Relaxed structures: F-43m GaSb(110) on Fm-3m RbH(100)

2 cells of GaSb(110) on 3 of RbH(100), with [1-10] along [011]; the film is strained by +3.5% and −2.4% in the plane and −0.8% along its normal. The learned potential PET-MAD placed the film on the substrate, for up to three pairs of terminations. DFT then relaxed up to 6 Å on each side of the interface, with the rest of the substrate held and the rest of the film rigid, and the same atoms of each slab alone.

The interface (22 Ga, 21 H, 21 Rb and 22 Sb atoms), relaxed in r2SCAN+rVV10:
86
Lattice="4.2148 0 0 0 12.6445 0 0 0 57.6" pbc="T T F"
Rb 4.214 4.213 7.235
Rb 4.214 8.428 7.235
Rb 4.214 12.643 7.235
H 2.102 2.103 7.309
H 2.102 6.318 7.309
H 2.102 10.533 7.309
H 4.213 0.002 10.2
Rb 2.117 2.116 10.215
H 4.213 4.217 10.2
Rb 2.117 6.33 10.215
H 4.213 8.431 10.2
Rb 2.117 10.545 10.215
Rb 0 0 13.195
H 2.107 2.107 13.195
Rb 0 4.215 13.195
H 2.107 6.322 13.195
Rb 0 8.43 13.195
H 2.107 10.537 13.195
H 0 0 16.175
Rb 2.107 2.107 16.175
H 0 4.215 16.175
Rb 2.107 6.322 16.175
H 0 8.43 16.175
Rb 2.107 10.537 16.175
Rb 0 0 19.155
H 2.107 2.107 19.155
Rb 0 4.215 19.155
H 2.107 6.322 19.155
Rb 0 8.43 19.155
H 2.107 10.537 19.155
Rb 2.093 10.501 22.087
H 4.198 12.631 22.137
Rb 2.09 2.091 22.153
H 4.2 4.189 22.2
Rb 2.094 6.303 22.152
H 4.202 8.393 22.155
H 2.09 10.457 24.945
H 2.077 2.04 25.145
H 2.093 6.331 25.112
Rb 4.172 12.55 25.073
Rb 4.173 4.166 25.213
Rb 4.205 8.435 25.156
Sb 1.913 5.598 28.348
Sb 1.905 11.934 28.433
Ga 4.012 0.628 29.214
Ga 4.021 6.907 29.172
Ga 1.889 4.289 30.714
Ga 1.899 10.556 30.724
Sb 3.998 2.679 30.832
Sb 4.008 8.946 30.823
Sb 1.9 5.768 32.94
Sb 1.899 12.083 32.927
Ga 4.006 1.047 32.957
Ga 4.007 7.361 32.976
Sb 4.006 2.621 35.096
Ga 1.9 4.216 35.096
Sb 4.006 8.944 35.096
Ga 1.9 10.538 35.096
Ga 4.007 1.054 37.24
Sb 1.899 5.782 37.24
Ga 4.007 7.377 37.24
Sb 1.899 12.105 37.24
Sb 4.006 2.621 39.383
Ga 1.9 4.216 39.383
Sb 4.006 8.944 39.383
Ga 1.9 10.538 39.383
Ga 4.007 1.054 41.526
Sb 1.899 5.782 41.526
Ga 4.007 7.377 41.526
Sb 1.899 12.105 41.526
Sb 4.006 2.621 43.67
Ga 1.9 4.216 43.67
Sb 4.006 8.944 43.67
Ga 1.9 10.538 43.67
Ga 4.009 1.041 45.799
Sb 1.901 5.76 45.828
Ga 4.009 7.363 45.799
Sb 1.901 12.082 45.828
Sb 4.007 2.643 47.924
Sb 4.007 8.965 47.924
Ga 1.903 4.248 48.046
Ga 1.903 10.571 48.046
Ga 4.003 0.6 49.559
Ga 4.003 6.922 49.559
Sb 1.896 5.598 50.351
Sb 1.896 11.921 50.351

The strained slab of F-43m GaSb(110) alone (22 Ga and 22 Sb atoms), relaxed in r2SCAN+rVV10:
44
Lattice="4.2148 0 0 0 12.6445 0 0 0 35.84" pbc="T T F"
Sb 1.884 5.586 6.955
Sb 1.885 11.909 6.953
Ga 3.993 0.59 7.741
Ga 3.992 6.911 7.743
Ga 1.891 4.239 9.258
Ga 1.893 10.56 9.258
Sb 3.997 2.634 9.372
Sb 3.999 8.955 9.376
Ga 3.999 1.036 11.502
Sb 1.889 5.755 11.474
Ga 3.998 7.357 11.504
Sb 1.89 12.076 11.475
Sb 3.995 2.611 13.633
Ga 1.888 4.205 13.633
Sb 3.995 8.933 13.633
Ga 1.888 10.527 13.633
Ga 3.996 1.044 15.776
Sb 1.887 5.772 15.776
Ga 3.996 7.366 15.776
Sb 1.887 12.094 15.776
Sb 3.995 2.611 17.919
Ga 1.888 4.205 17.919
Sb 3.995 8.933 17.919
Ga 1.888 10.527 17.919
Ga 3.996 1.044 20.063
Sb 1.887 5.772 20.063
Ga 3.996 7.366 20.063
Sb 1.887 12.094 20.063
Sb 3.995 2.611 22.206
Ga 1.888 4.205 22.206
Sb 3.995 8.933 22.206
Ga 1.888 10.527 22.206
Ga 3.998 1.03 24.335
Ga 3.998 7.352 24.335
Sb 1.89 5.749 24.365
Sb 1.89 12.071 24.365
Sb 3.996 2.632 26.46
Sb 3.996 8.954 26.46
Ga 1.892 4.238 26.583
Ga 1.892 10.56 26.583
Ga 3.992 0.589 28.095
Ga 3.992 6.911 28.095
Sb 1.884 5.588 28.887
Sb 1.884 11.91 28.887
